Relaxed structures from a DFT study of an adlayer of C6H6 on Ru/Si-terminated CsCl-type RuSi(110)

They can include metastable forms and reference structures, such as a clean host or a free molecule. Learned potentials proposed many of the starting structures, and made any amorphous part.

A slab (C6H6Ru32Si32), relaxed in rev-vdW-DF2 with the first 32 atoms held:
76
Lattice="10.1525 0 0 -3.3842 9.5719 0 0 0 25" pbc="T T F"
Ru 0.846 1.196 6
Si 3.384 1.196 6
Ru 5.922 1.196 6
Si 8.46 1.196 6
Si 0 3.59 6
Ru 2.538 3.59 6
Si 5.076 3.59 6
Ru 7.614 3.59 6
Ru -0.846 5.982 6
Si 1.692 5.982 6
Ru 4.23 5.982 6
Si 6.768 5.982 6
Si -1.692 8.375 6
Ru 0.846 8.375 6
Si 3.384 8.375 6
Ru 5.922 8.375 6
Si 0 0 8.072
Ru 2.538 0 8.072
Si 5.076 0 8.072
Ru 7.614 0 8.072
Ru -0.846 2.393 8.072
Si 1.692 2.393 8.072
Ru 4.23 2.393 8.072
Si 6.768 2.393 8.072
Si -1.692 4.786 8.072
Ru 0.846 4.786 8.072
Si 3.384 4.786 8.072
Ru 5.922 4.786 8.072
Ru -2.538 7.179 8.072
Si 0 7.179 8.072
Ru 2.538 7.179 8.072
Si 5.076 7.179 8.072
Ru 0.85 1.2 10.083
Ru 5.921 1.189 10.084
Ru 2.504 3.616 10.125
Ru 7.621 3.593 10.084
Ru -0.813 5.956 10.124
Ru 4.194 6.007 10.126
Ru 0.882 8.354 10.124
Ru 5.921 8.371 10.083
Si 3.384 1.197 10.171
Si 8.461 1.197 10.156
Si -0.005 3.586 10.205
Si 5.092 3.579 10.183
Si 1.696 5.979 10.248
Si 6.768 5.983 10.171
Si -1.711 8.389 10.182
Si 3.386 8.382 10.205
Ru 2.543 0.022 12.121
Ru 7.636 0.025 12.115
Ru 4.224 2.374 12.113
Ru 9.29 2.365 12.115
Ru 5.939 4.799 12.113
Si -0.068 7.227 12.127
Ru 7.597 7.167 12.121
Si 1.679 2.377 12.242
Si 3.429 4.756 12.186
Si 5.087 7.197 12.242
Si 5.096 0.027 12.263
Si 6.751 2.406 12.292
Ru 0.858 4.803 12.298
Si 8.443 4.759 12.263
Ru 2.522 7.166 12.299
Si -3.367 9.56 12.294
C 0.765 5.736 14.454
C 1.595 6.937 14.451
C 1.37 4.476 14.683
H -0.301 5.862 14.658
C 2.988 6.817 14.678
H 1.102 7.89 14.651
H 0.733 3.62 14.91
H 3.563 7.717 14.905
C 2.761 4.41 15.027
C 3.542 5.54 15.026
H 3.194 3.444 15.294
H 4.599 5.478 15.292

A slab (C6H6Ru32Si32), relaxed in rev-vdW-DF2 with the first 32 atoms held:
76
Lattice="10.1525 0 0 -3.3842 9.5719 0 0 0 25" pbc="T T F"
Ru 0.846 1.196 6
Si 3.384 1.196 6
Ru 5.922 1.196 6
Si 8.46 1.196 6
Si 0 3.59 6
Ru 2.538 3.59 6
Si 5.076 3.59 6
Ru 7.614 3.59 6
Ru -0.846 5.982 6
Si 1.692 5.982 6
Ru 4.23 5.982 6
Si 6.768 5.982 6
Si -1.692 8.375 6
Ru 0.846 8.375 6
Si 3.384 8.375 6
Ru 5.922 8.375 6
Si 0 0 8.072
Ru 2.538 0 8.072
Si 5.076 0 8.072
Ru 7.614 0 8.072
Ru -0.846 2.393 8.072
Si 1.692 2.393 8.072
Ru 4.23 2.393 8.072
Si 6.768 2.393 8.072
Si -1.692 4.786 8.072
Ru 0.846 4.786 8.072
Si 3.384 4.786 8.072
Ru 5.922 4.786 8.072
Ru -2.538 7.179 8.072
Si 0 7.179 8.072
Ru 2.538 7.179 8.072
Si 5.076 7.179 8.072
Ru 0.851 1.201 10.083
Ru 5.921 1.19 10.084
Ru 2.504 3.616 10.125
Ru 7.622 3.594 10.084
Ru -0.812 5.956 10.124
Ru 4.194 6.007 10.125
Ru 0.882 8.354 10.124
Ru 5.921 8.371 10.083
Si 3.384 1.197 10.171
Si 8.462 1.198 10.156
Si -0.004 3.587 10.206
Si 5.093 3.579 10.183
Si 1.697 5.98 10.248
Si 6.769 5.984 10.171
Si -1.711 8.389 10.182
Si 3.387 8.383 10.205
Ru 2.544 0.021 12.121
Ru 7.637 0.027 12.114
Ru 4.225 2.374 12.113
Ru 9.292 2.366 12.116
Ru 5.94 4.799 12.113
Si -0.067 7.227 12.128
Ru 7.597 7.168 12.121
Si 1.68 2.377 12.243
Si 3.429 4.756 12.185
Si 5.088 7.198 12.24
Si 5.097 0.027 12.262
Si 6.752 2.407 12.292
Ru 0.859 4.805 12.299
Si 8.444 4.759 12.264
Ru 2.526 7.167 12.298
Si -3.366 9.561 12.294
C 0.773 5.746 14.458
C 1.608 6.943 14.453
C 1.373 4.484 14.688
H -0.292 5.876 14.659
C 3.001 6.818 14.677
H 1.12 7.898 14.653
H 0.732 3.631 14.915
H 3.58 7.716 14.902
C 2.765 4.412 15.029
C 3.551 5.539 15.024
H 3.194 3.446 15.298
H 4.609 5.471 15.287

A slab (C6H6Ru32Si32), relaxed in rev-vdW-DF2 with the first 32 atoms held:
76
Lattice="10.1525 0 0 -3.3842 9.5719 0 0 0 25" pbc="T T F"
Ru 0.846 1.196 6
Si 3.384 1.196 6
Ru 5.922 1.196 6
Si 8.46 1.196 6
Si 0 3.59 6
Ru 2.538 3.59 6
Si 5.076 3.59 6
Ru 7.614 3.59 6
Ru -0.846 5.982 6
Si 1.692 5.982 6
Ru 4.23 5.982 6
Si 6.768 5.982 6
Si -1.692 8.375 6
Ru 0.846 8.375 6
Si 3.384 8.375 6
Ru 5.922 8.375 6
Si 0 0 8.072
Ru 2.538 0 8.072
Si 5.076 0 8.072
Ru 7.614 0 8.072
Ru -0.846 2.393 8.072
Si 1.692 2.393 8.072
Ru 4.23 2.393 8.072
Si 6.768 2.393 8.072
Si -1.692 4.786 8.072
Ru 0.846 4.786 8.072
Si 3.384 4.786 8.072
Ru 5.922 4.786 8.072
Ru -2.538 7.179 8.072
Si 0 7.179 8.072
Ru 2.538 7.179 8.072
Si 5.076 7.179 8.072
Ru 0.871 1.177 10.113
Ru 5.921 1.191 10.093
Ru 2.535 3.585 10.091
Ru 7.619 3.585 10.086
Ru -0.842 5.984 10.093
Ru 4.227 5.983 10.085
Ru 0.812 8.398 10.119
Ru 5.923 8.379 10.089
Si 3.385 1.2 10.201
Si 8.456 1.198 10.183
Si -0.003 3.594 10.183
Si 5.08 3.594 10.175
Si 1.695 5.98 10.182
Si 6.766 5.979 10.173
Si -1.694 8.373 10.203
Si 3.39 8.374 10.182
Ru -0.839 2.392 12.125
Ru 4.251 2.416 12.122
Ru 0.854 4.787 12.131
Ru 5.926 4.788 12.12
Ru 2.531 7.185 12.118
Ru 7.599 7.156 12.121
Ru 4.235 9.568 12.132
Ru 2.529 0.013 12.224
Si 5.107 0.012 12.218
Si 1.691 2.418 12.215
Si -0.006 7.149 12.229
Si 6.747 9.563 12.216
Si 6.783 2.403 12.286
Si 3.395 4.808 12.286
Si 8.46 4.775 12.288
Si 5.061 7.167 12.293
H 0.17 8.875 14.714
C -0.657 9.566 14.891
H 4.004 1.746 14.977
H -2.149 7.997 14.995
C 2.99 1.361 15.121
C -1.952 9.064 15.128
C 1.97 2.208 15.548
C 0.415 0.347 15.556
H 2.173 3.269 15.703
H 6.177 9.529 15.717
C 0.683 1.702 15.759
H -0.116 2.37 16.085

A slab (C6H6Ru32Si32), relaxed in rev-vdW-DF2 with the first 32 atoms held:
76
Lattice="10.1525 0 0 -3.3842 9.5719 0 0 0 25" pbc="T T F"
Ru 0.846 1.196 6
Si 3.384 1.196 6
Ru 5.922 1.196 6
Si 8.46 1.196 6
Si 0 3.59 6
Ru 2.538 3.59 6
Si 5.076 3.59 6
Ru 7.614 3.59 6
Ru -0.846 5.982 6
Si 1.692 5.982 6
Ru 4.23 5.982 6
Si 6.768 5.982 6
Si -1.692 8.375 6
Ru 0.846 8.375 6
Si 3.384 8.375 6
Ru 5.922 8.375 6
Si 0 0 8.072
Ru 2.538 0 8.072
Si 5.076 0 8.072
Ru 7.614 0 8.072
Ru -0.846 2.393 8.072
Si 1.692 2.393 8.072
Ru 4.23 2.393 8.072
Si 6.768 2.393 8.072
Si -1.692 4.786 8.072
Ru 0.846 4.786 8.072
Si 3.384 4.786 8.072
Ru 5.922 4.786 8.072
Ru -2.538 7.179 8.072
Si 0 7.179 8.072
Ru 2.538 7.179 8.072
Si 5.076 7.179 8.072
Ru 0.846 1.201 10.093
Ru 5.896 1.214 10.113
Ru 2.571 3.565 10.119
Ru 7.611 3.584 10.091
Ru -0.845 5.979 10.085
Ru 4.225 5.979 10.093
Ru 0.849 8.377 10.089
Ru 5.916 8.378 10.086
Si 3.382 1.194 10.203
Si 8.465 1.196 10.183
Si -0.004 3.591 10.182
Si 5.079 3.591 10.202
Si 1.688 5.986 10.182
Si 6.771 5.987 10.175
Si -1.695 8.371 10.173
Si 3.387 8.372 10.183
Ru 7.61 0.006 12.125
Ru -0.848 2.399 12.131
Ru 0.854 4.781 12.119
Ru 5.937 4.812 12.122
Ru -2.538 7.182 12.12
Ru 2.533 7.182 12.132
Ru -0.864 9.549 12.12
Si 1.665 2.377 12.227
Ru 4.245 2.386 12.223
Si 6.791 2.401 12.217
Si 3.385 4.818 12.22
Si 1.692 9.548 12.216
Si -1.676 4.802 12.287
Si -0.007 7.16 12.292
Si 5.08 7.195 12.286
Si 6.757 9.567 12.288
H 3.199 3.062 14.716
C 4.132 2.522 14.894
H 3.17 0.582 14.998
H 5.339 4.323 14.98
C 4.105 1.134 15.132
C 5.325 3.238 15.123
C 5.257 0.473 15.559
C 6.472 2.572 15.551
H 7.398 3.128 15.705
H 1.852 8.965 15.72
C 6.438 1.19 15.762
H 7.341 0.67 16.087

A slab (C6H6Ru32Si32), relaxed in rev-vdW-DF2 with the first 32 atoms held:
76
Lattice="10.1525 0 0 -3.3842 9.5719 0 0 0 25" pbc="T T F"
Ru 0.846 1.196 6
Si 3.384 1.196 6
Ru 5.922 1.196 6
Si 8.46 1.196 6
Si 0 3.59 6
Ru 2.538 3.59 6
Si 5.076 3.59 6
Ru 7.614 3.59 6
Ru -0.846 5.982 6
Si 1.692 5.982 6
Ru 4.23 5.982 6
Si 6.768 5.982 6
Si -1.692 8.375 6
Ru 0.846 8.375 6
Si 3.384 8.375 6
Ru 5.922 8.375 6
Si 0 0 8.072
Ru 2.538 0 8.072
Si 5.076 0 8.072
Ru 7.614 0 8.072
Ru -0.846 2.393 8.072
Si 1.692 2.393 8.072
Ru 4.23 2.393 8.072
Si 6.768 2.393 8.072
Si -1.692 4.786 8.072
Ru 0.846 4.786 8.072
Si 3.384 4.786 8.072
Ru 5.922 4.786 8.072
Ru -2.538 7.179 8.072
Si 0 7.179 8.072
Ru 2.538 7.179 8.072
Si 5.076 7.179 8.072
Ru 0.872 1.175 10.115
Ru 5.919 1.192 10.094
Ru 2.535 3.582 10.094
Ru 7.617 3.585 10.085
Ru -0.842 5.984 10.092
Ru 4.226 5.981 10.084
Ru 0.813 8.397 10.118
Ru 5.921 8.379 10.089
Si 3.384 1.2 10.202
Si 8.456 1.199 10.182
Si -0.003 3.595 10.183
Si 5.08 3.594 10.178
Si 1.694 5.98 10.181
Si 6.766 5.98 10.171
Si -1.693 8.373 10.204
Si 3.391 8.373 10.182
Ru 7.62 -0.001 12.132
Ru -0.84 2.394 12.122
Ru 4.25 2.414 12.128
Ru 0.853 4.789 12.13
Ru 5.928 4.792 12.12
Ru 2.533 7.184 12.118
Ru 7.598 7.157 12.12
Ru 2.536 0.014 12.226
Si 5.11 0.006 12.206
Si 1.688 2.418 12.215
Si -0.008 7.15 12.235
Si 6.747 9.561 12.216
Si 6.785 2.407 12.284
Si 3.396 4.809 12.281
Si 8.462 4.777 12.288
Si 5.062 7.17 12.296
H 0.242 8.867 14.715
C 2.879 0.072 14.886
H 4.344 1.671 14.994
H -2.159 8.248 14.985
C 3.292 1.402 15.121
C -1.848 9.288 15.11
C 0.617 0.68 15.536
C 2.37 2.355 15.546
H 9.725 0.403 15.692
C 1.033 1.994 15.747
H 2.689 3.386 15.709
H 0.312 2.747 16.071

A slab (C12H12Ru32Si32), relaxed in rev-vdW-DF2 with the first 32 atoms held:
88
Lattice="10.1525 0 0 -3.3842 9.5719 0 0 0 25" pbc="T T F"
Ru 0.846 1.196 6
Si 3.384 1.196 6
Ru 5.922 1.196 6
Si 8.46 1.196 6
Si 0 3.59 6
Ru 2.538 3.59 6
Si 5.076 3.59 6
Ru 7.614 3.59 6
Ru -0.846 5.982 6
Si 1.692 5.982 6
Ru 4.23 5.982 6
Si 6.768 5.982 6
Si -1.692 8.375 6
Ru 0.846 8.375 6
Si 3.384 8.375 6
Ru 5.922 8.375 6
Si 0 0 8.072
Ru 2.538 0 8.072
Si 5.076 0 8.072
Ru 7.614 0 8.072
Ru -0.846 2.393 8.072
Si 1.692 2.393 8.072
Ru 4.23 2.393 8.072
Si 6.768 2.393 8.072
Si -1.692 4.786 8.072
Ru 0.846 4.786 8.072
Si 3.384 4.786 8.072
Ru 5.922 4.786 8.072
Ru -2.538 7.179 8.072
Si 0 7.179 8.072
Ru 2.538 7.179 8.072
Si 5.076 7.179 8.072
Ru 0.811 1.222 10.12
Ru 5.955 1.163 10.113
Ru 2.495 3.609 10.113
Ru 7.654 3.568 10.112
Ru -0.813 5.954 10.12
Ru 4.196 6.013 10.112
Ru 0.882 8.351 10.12
Ru 5.884 8.397 10.119
Si 3.379 1.189 10.155
Si 8.452 1.2 10.222
Si -0.002 3.588 10.23
Si 5.075 3.588 10.169
Si 1.698 5.976 10.222
Si 6.772 5.987 10.155
Si -1.693 8.374 10.185
Si 3.383 8.373 10.23
Ru 2.555 0.024 12.115
Ru 4.205 2.357 12.083
Si 6.698 2.44 12.147
Si 3.452 4.735 12.147
Ru 5.945 4.818 12.084
Si -0.069 7.225 12.142
Ru 7.595 7.151 12.114
Si -3.318 9.522 12.142
Ru 7.62 0.034 12.286
Si 1.694 2.373 12.254
Ru 9.27 2.371 12.284
Si -1.697 4.802 12.255
Ru 0.876 4.803 12.286
Ru 2.53 7.137 12.284
Si 5.093 7.179 12.255
Si 1.673 9.567 12.254
C 8.402 0.342 14.479
C 9.231 1.54 14.485
C 0.907 5.642 14.48
C 1.76 6.823 14.485
C 7.006 0.48 14.682
H 0.141 1.413 14.705
C 8.609 2.796 14.694
C 1.502 4.372 14.683
H -0.154 5.789 14.699
C 3.151 6.655 14.696
H 1.286 7.782 14.706
H 5.51 8.963 14.699
H 0.878 3.509 14.896
H -0.939 3.673 14.907
H 3.777 7.517 14.908
H 3.017 9.176 14.896
C 6.439 1.749 15.006
C 7.22 2.878 15.011
C 2.887 4.26 15.007
C 3.691 5.373 15.013
H 5.375 1.805 15.243
H 3.295 3.276 15.246
H 6.792 3.852 15.252
H 4.752 5.294 15.255

A slab (C12H12Ru32Si32), relaxed in rev-vdW-DF2 with the first 32 atoms held:
88
Lattice="10.1525 0 0 -3.3842 9.5719 0 0 0 25" pbc="T T F"
Ru 0.846 1.196 6
Si 3.384 1.196 6
Ru 5.922 1.196 6
Si 8.46 1.196 6
Si 0 3.59 6
Ru 2.538 3.59 6
Si 5.076 3.59 6
Ru 7.614 3.59 6
Ru -0.846 5.982 6
Si 1.692 5.982 6
Ru 4.23 5.982 6
Si 6.768 5.982 6
Si -1.692 8.375 6
Ru 0.846 8.375 6
Si 3.384 8.375 6
Ru 5.922 8.375 6
Si 0 0 8.072
Ru 2.538 0 8.072
Si 5.076 0 8.072
Ru 7.614 0 8.072
Ru -0.846 2.393 8.072
Si 1.692 2.393 8.072
Ru 4.23 2.393 8.072
Si 6.768 2.393 8.072
Si -1.692 4.786 8.072
Ru 0.846 4.786 8.072
Si 3.384 4.786 8.072
Ru 5.922 4.786 8.072
Ru -2.538 7.179 8.072
Si 0 7.179 8.072
Ru 2.538 7.179 8.072
Si 5.076 7.179 8.072
Ru 0.814 1.225 10.126
Ru 5.958 1.172 10.125
Ru 2.53 3.589 10.086
Ru 7.65 3.566 10.125
Ru -0.847 5.979 10.087
Ru 4.229 5.992 10.086
Ru 0.85 8.378 10.087
Ru 5.886 8.398 10.126
Si 3.384 1.196 10.171
Si 8.456 1.201 10.245
Si 0.007 3.596 10.203
Si 5.061 3.601 10.18
Si 1.693 5.983 10.159
Si 6.77 5.984 10.171
Si -1.674 8.364 10.183
Si 3.382 8.369 10.203
Ru 2.557 0.012 12.123
Ru 4.212 2.381 12.11
Ru 0.861 4.812 12.122
Ru 5.929 4.808 12.111
Ru 2.521 7.159 12.122
Ru 7.609 7.159 12.123
Si -3.314 9.524 12.129
Si 6.72 2.428 12.179
Si -1.682 4.804 12.24
Si 1.68 9.558 12.24
Ru 7.627 0.02 12.301
Si 1.707 2.414 12.261
Ru 9.295 2.378 12.301
Si 3.409 4.771 12.274
Si -0.021 7.195 12.277
Si 5.062 7.159 12.263
C 8.535 0.256 14.438
C 9.378 1.45 14.439
C 7.14 0.396 14.652
H 0.287 1.313 14.656
C 8.778 2.718 14.655
H 5.636 8.873 14.653
H -0.735 3.572 14.878
H 3.165 9.079 14.872
C 6.598 1.677 15.006
C 7.389 2.798 15.007
H 5.541 1.746 15.266
H 6.969 3.771 15.268
H 0.194 5.58 15.696
H 1.246 3.313 15.823
C 1.867 4.211 15.837
C 1.279 5.475 15.771
C 2.082 6.619 15.806
H 1.616 7.606 15.761
C 3.255 4.087 15.922
C 3.468 6.494 15.908
H 3.709 3.095 15.956
H 5.141 5.137 16.021
C 4.055 5.228 15.957
H 4.1 7.383 15.952

A slab (C12H12Ru32Si32), relaxed in rev-vdW-DF2 with the first 32 atoms held:
88
Lattice="10.1525 0 0 -3.3842 9.5719 0 0 0 25" pbc="T T F"
Ru 0.846 1.196 6
Si 3.384 1.196 6
Ru 5.922 1.196 6
Si 8.46 1.196 6
Si 0 3.59 6
Ru 2.538 3.59 6
Si 5.076 3.59 6
Ru 7.614 3.59 6
Ru -0.846 5.982 6
Si 1.692 5.982 6
Ru 4.23 5.982 6
Si 6.768 5.982 6
Si -1.692 8.375 6
Ru 0.846 8.375 6
Si 3.384 8.375 6
Ru 5.922 8.375 6
Si 0 0 8.072
Ru 2.538 0 8.072
Si 5.076 0 8.072
Ru 7.614 0 8.072
Ru -0.846 2.393 8.072
Si 1.692 2.393 8.072
Ru 4.23 2.393 8.072
Si 6.768 2.393 8.072
Si -1.692 4.786 8.072
Ru 0.846 4.786 8.072
Si 3.384 4.786 8.072
Ru 5.922 4.786 8.072
Ru -2.538 7.179 8.072
Si 0 7.179 8.072
Ru 2.538 7.179 8.072
Si 5.076 7.179 8.072
Ru 0.849 1.196 10.091
Ru 5.935 1.189 10.099
Ru 2.526 3.599 10.099
Ru 7.613 3.592 10.094
Ru -0.834 5.975 10.101
Ru 4.233 5.982 10.094
Ru 0.844 8.378 10.092
Ru 5.912 8.383 10.1
Si 3.384 1.196 10.18
Si 8.459 1.197 10.184
Si 0.001 3.592 10.186
Si 5.077 3.591 10.184
Si 1.693 5.981 10.185
Si 6.768 5.982 10.183
Si -1.692 8.375 10.184
Si 3.386 8.377 10.186
Ru 2.539 0 12.133
Ru -0.844 2.392 12.123
Ru 4.229 2.391 12.117
Ru 5.923 4.787 12.133
Ru 2.536 7.181 12.124
Ru 7.612 7.176 12.125
Si 5.064 -0.001 12.243
Ru 7.618 0.002 12.16
Si 1.695 2.38 12.241
Ru 0.847 4.789 12.161
Si -0.008 7.192 12.245
Si -3.369 9.569 12.246
Si 6.767 2.408 12.262
Si 3.399 4.789 12.261
Si 8.448 4.781 12.258
Si 5.076 7.165 12.257
H 0.044 3.993 14.893
H 3.784 8.546 14.891
C 0.881 4.609 15.229
C 4.088 9.535 15.238
H 5.453 0.741 15.272
H 2.279 2.958 15.276
H -0.285 6.43 15.29
H 6.191 9.032 15.313
C 8.823 0.233 15.49
C 6.507 0.949 15.475
C 2.13 4.024 15.468
C 0.693 5.976 15.467
C 6.893 2.203 15.946
C 3.19 4.805 15.927
C 1.755 6.756 15.927
C 9.207 1.488 15.963
H 6.142 2.978 16.117
H 4.168 4.352 16.099
H 1.61 7.823 16.112
H 0.107 1.7 16.159
C 8.242 2.473 16.189
C 3.002 6.17 16.155
H 3.833 6.779 16.517
H 8.541 3.455 16.561

A slab (C12H12Ru32Si32), relaxed in rev-vdW-DF2 with the first 32 atoms held:
88
Lattice="10.1525 0 0 -3.3842 9.5719 0 0 0 25" pbc="T T F"
Ru 0.846 1.196 6
Si 3.384 1.196 6
Ru 5.922 1.196 6
Si 8.46 1.196 6
Si 0 3.59 6
Ru 2.538 3.59 6
Si 5.076 3.59 6
Ru 7.614 3.59 6
Ru -0.846 5.982 6
Si 1.692 5.982 6
Ru 4.23 5.982 6
Si 6.768 5.982 6
Si -1.692 8.375 6
Ru 0.846 8.375 6
Si 3.384 8.375 6
Ru 5.922 8.375 6
Si 0 0 8.072
Ru 2.538 0 8.072
Si 5.076 0 8.072
Ru 7.614 0 8.072
Ru -0.846 2.393 8.072
Si 1.692 2.393 8.072
Ru 4.23 2.393 8.072
Si 6.768 2.393 8.072
Si -1.692 4.786 8.072
Ru 0.846 4.786 8.072
Si 3.384 4.786 8.072
Ru 5.922 4.786 8.072
Ru -2.538 7.179 8.072
Si 0 7.179 8.072
Ru 2.538 7.179 8.072
Si 5.076 7.179 8.072
Ru 0.85 1.196 10.092
Ru 5.936 1.188 10.1
Ru 2.528 3.598 10.099
Ru 7.612 3.592 10.092
Ru -0.834 5.975 10.098
Ru 4.234 5.982 10.093
Ru 0.844 8.378 10.092
Ru 5.91 8.385 10.101
Si 3.384 1.198 10.184
Si 8.46 1.197 10.186
Si 0.004 3.592 10.184
Si 5.078 3.591 10.182
Si 1.692 5.983 10.184
Si 6.769 5.984 10.184
Si -1.689 8.377 10.182
Si 3.388 8.378 10.186
Ru 2.54 0.001 12.134
Ru -0.843 2.398 12.122
Ru 4.232 2.398 12.121
Ru 5.924 4.788 12.134
Ru -2.536 7.184 12.121
Ru 2.539 7.182 12.123
Si 0.017 0.01 12.239
Si 5.064 0.003 12.246
Ru 7.614 0.003 12.164
Ru 0.846 4.788 12.159
Si 3.4 4.794 12.242
Si 8.45 4.791 12.249
Si 1.695 2.381 12.272
Si 6.765 2.409 12.251
Si -0.004 7.192 12.255
Si 5.078 7.166 12.269
H 8.042 1.191 14.874
H 1.33 5.945 14.897
C 7.731 0.203 15.223
C 0.993 4.968 15.249
H 6.359 8.979 15.218
H 5.638 0.729 15.338
H 2.984 4.121 15.258
H -1.088 5.546 15.343
C 5.308 8.78 15.443
C 1.927 3.95 15.476
C -0.362 4.748 15.52
C 3 9.522 15.507
C 4.923 7.534 15.936
C 1.506 2.713 15.963
C -0.781 3.512 16.011
C 2.617 8.275 16.004
H 2.232 1.915 16.128
H 5.671 6.755 16.095
C 0.152 2.496 16.233
H 8.314 3.339 16.223
C 3.578 7.284 16.218
H 1.567 8.077 16.227
H -0.176 1.531 16.62
H 3.276 6.312 16.611

A slab (C18H18Ru32Si32), relaxed in rev-vdW-DF2 with the first 32 atoms held:
100
Lattice="10.1525 0 0 -3.3842 9.5719 0 0 0 25" pbc="T T F"
Ru 0.846 1.196 6
Si 3.384 1.196 6
Ru 5.922 1.196 6
Si 8.46 1.196 6
Si 0 3.59 6
Ru 2.538 3.59 6
Si 5.076 3.59 6
Ru 7.614 3.59 6
Ru -0.846 5.982 6
Si 1.692 5.982 6
Ru 4.23 5.982 6
Si 6.768 5.982 6
Si -1.692 8.375 6
Ru 0.846 8.375 6
Si 3.384 8.375 6
Ru 5.922 8.375 6
Si 0 0 8.072
Ru 2.538 0 8.072
Si 5.076 0 8.072
Ru 7.614 0 8.072
Ru -0.846 2.393 8.072
Si 1.692 2.393 8.072
Ru 4.23 2.393 8.072
Si 6.768 2.393 8.072
Si -1.692 4.786 8.072
Ru 0.846 4.786 8.072
Si 3.384 4.786 8.072
Ru 5.922 4.786 8.072
Ru -2.538 7.179 8.072
Si 0 7.179 8.072
Ru 2.538 7.179 8.072
Si 5.076 7.179 8.072
Ru 0.852 1.204 10.121
Ru 5.957 1.161 10.111
Ru 2.493 3.613 10.116
Si 5.081 3.587 10.142
Ru 7.652 3.571 10.108
Ru -0.844 5.967 10.132
Ru 4.189 6.024 10.121
Ru 0.843 8.386 10.139
Ru 5.932 8.363 10.129
Si 3.396 1.22 10.157
Si 8.452 1.202 10.191
Si -0.002 3.59 10.217
Si 1.699 5.978 10.217
Si 6.757 5.96 10.16
Si -1.694 8.377 10.219
Si 3.383 8.377 10.217
Si 0.005 0.022 12.104
Ru 4.236 2.389 12.073
Ru 5.917 4.788 12.075
Si -0.02 7.166 12.101
Si 5.047 0.015 12.226
Ru 7.648 0.011 12.231
Si 1.705 2.366 12.233
Si 6.711 2.433 12.184
Ru 9.272 2.382 12.228
Si 3.438 4.745 12.176
Si 8.446 4.819 12.244
Si 5.102 7.165 12.218
Ru 0.884 4.793 12.293
Ru -2.494 7.195 12.257
Ru 2.497 7.166 12.284
Ru -0.9 9.566 12.26
C -2.297 7.894 14.317
C -1.189 8.932 14.327
H 6.907 8.458 14.447
C 0.931 5.658 14.468
C 1.8 6.835 14.471
H -0.242 8.384 14.504
C 8.172 0.468 14.622
C 9.017 1.637 14.628
H -0.055 1.484 14.701
C 1.513 4.386 14.698
H -0.121 5.825 14.711
C 3.186 6.666 14.708
H 1.341 7.788 14.742
H 5.266 9.061 14.71
H 0.875 3.532 14.916
H 3.803 7.536 14.919
C 6.813 0.603 14.965
C 8.451 2.879 14.973
C 2.898 4.275 15.024
C 3.713 5.383 15.028
H -1.068 3.757 15.088
H 2.805 9.289 15.077
C 6.273 1.857 15.28
C 7.087 2.985 15.284
H 3.307 3.293 15.266
H 4.772 5.294 15.274
C 2.041 0.226 15.54
H 2.316 1.285 15.538
H 5.216 1.934 15.54
H 6.67 3.959 15.544
H 7.676 6.003 15.573
C -2.203 7.062 15.56
C -1.924 7.73 16.714
C -1.68 9.165 16.698
H 1.658 0.146 17.64
H -1.924 7.206 17.674

A slab (C18H18Ru32Si32), relaxed in rev-vdW-DF2 with the first 32 atoms held:
100
Lattice="10.1525 0 0 -3.3842 9.5719 0 0 0 25" pbc="T T F"
Ru 0.846 1.196 6
Si 3.384 1.196 6
Ru 5.922 1.196 6
Si 8.46 1.196 6
Si 0 3.59 6
Ru 2.538 3.59 6
Si 5.076 3.59 6
Ru 7.614 3.59 6
Ru -0.846 5.982 6
Si 1.692 5.982 6
Ru 4.23 5.982 6
Si 6.768 5.982 6
Si -1.692 8.375 6
Ru 0.846 8.375 6
Si 3.384 8.375 6
Ru 5.922 8.375 6
Si 0 0 8.072
Ru 2.538 0 8.072
Si 5.076 0 8.072
Ru 7.614 0 8.072
Ru -0.846 2.393 8.072
Si 1.692 2.393 8.072
Ru 4.23 2.393 8.072
Si 6.768 2.393 8.072
Si -1.692 4.786 8.072
Ru 0.846 4.786 8.072
Si 3.384 4.786 8.072
Ru 5.922 4.786 8.072
Ru -2.538 7.179 8.072
Si 0 7.179 8.072
Ru 2.538 7.179 8.072
Si 5.076 7.179 8.072
Ru 0.836 1.215 10.133
Ru 5.962 1.162 10.13
Ru 2.53 3.583 10.079
Ru 7.652 3.565 10.126
Ru -0.88 5.997 10.105
Ru 4.234 5.994 10.08
Ru 0.811 8.406 10.105
Ru 5.924 8.366 10.143
Si 3.397 1.225 10.165
Si 8.457 1.198 10.238
Si 0.007 3.593 10.205
Si 5.055 3.606 10.168
Si 1.701 5.975 10.151
Si 6.751 5.957 10.161
Si -1.683 8.37 10.234
Si 3.385 8.364 10.201
Si 0.028 0.01 12.097
Ru 4.233 2.399 12.103
Ru 0.886 4.797 12.111
Ru 5.915 4.799 12.105
Ru 2.512 7.153 12.107
Si 6.729 2.425 12.175
Si -1.672 4.824 12.237
Si 0.035 7.131 12.208
Si 1.66 9.542 12.217
Ru -0.881 9.57 12.248
Ru 7.651 0.003 12.293
Si 1.712 2.401 12.27
Ru 9.274 2.39 12.307
Si 5.057 7.143 12.253
Ru -2.484 7.183 12.267
Si 3.397 4.787 12.363
C -2.107 7.808 14.323
C -0.96 8.796 14.297
H -0.02 8.193 14.399
C 8.406 0.272 14.463
C 9.281 1.443 14.469
H 7.124 8.393 14.506
C 7.019 0.444 14.683
H 0.185 1.275 14.693
C 8.72 2.724 14.695
H 5.463 8.877 14.711
H -0.769 3.561 14.919
H 3.019 9.137 14.878
C 6.507 1.736 15.011
C 7.329 2.839 15.02
H 5.449 1.831 15.261
H 6.922 3.819 15.276
C 2.387 0.064 15.537
H 2.728 1.104 15.542
H 7.884 5.882 15.53
C -1.977 6.937 15.535
H 1.576 3.303 15.812
H 4.06 3.338 15.77
C 2.11 4.25 15.925
C 3.506 4.268 15.905
H 5.285 5.494 16.038
H 0.309 5.441 16.086
C 1.401 5.44 16.083
C 4.193 5.474 16.053
C 2.085 6.648 16.232
C 3.481 6.664 16.223
H 1.52 7.576 16.362
H 4.023 7.602 16.362
C -1.627 7.567 16.688
C -1.312 8.99 16.694
H -1.602 7.021 17.635
H -1.275 9.518 17.651
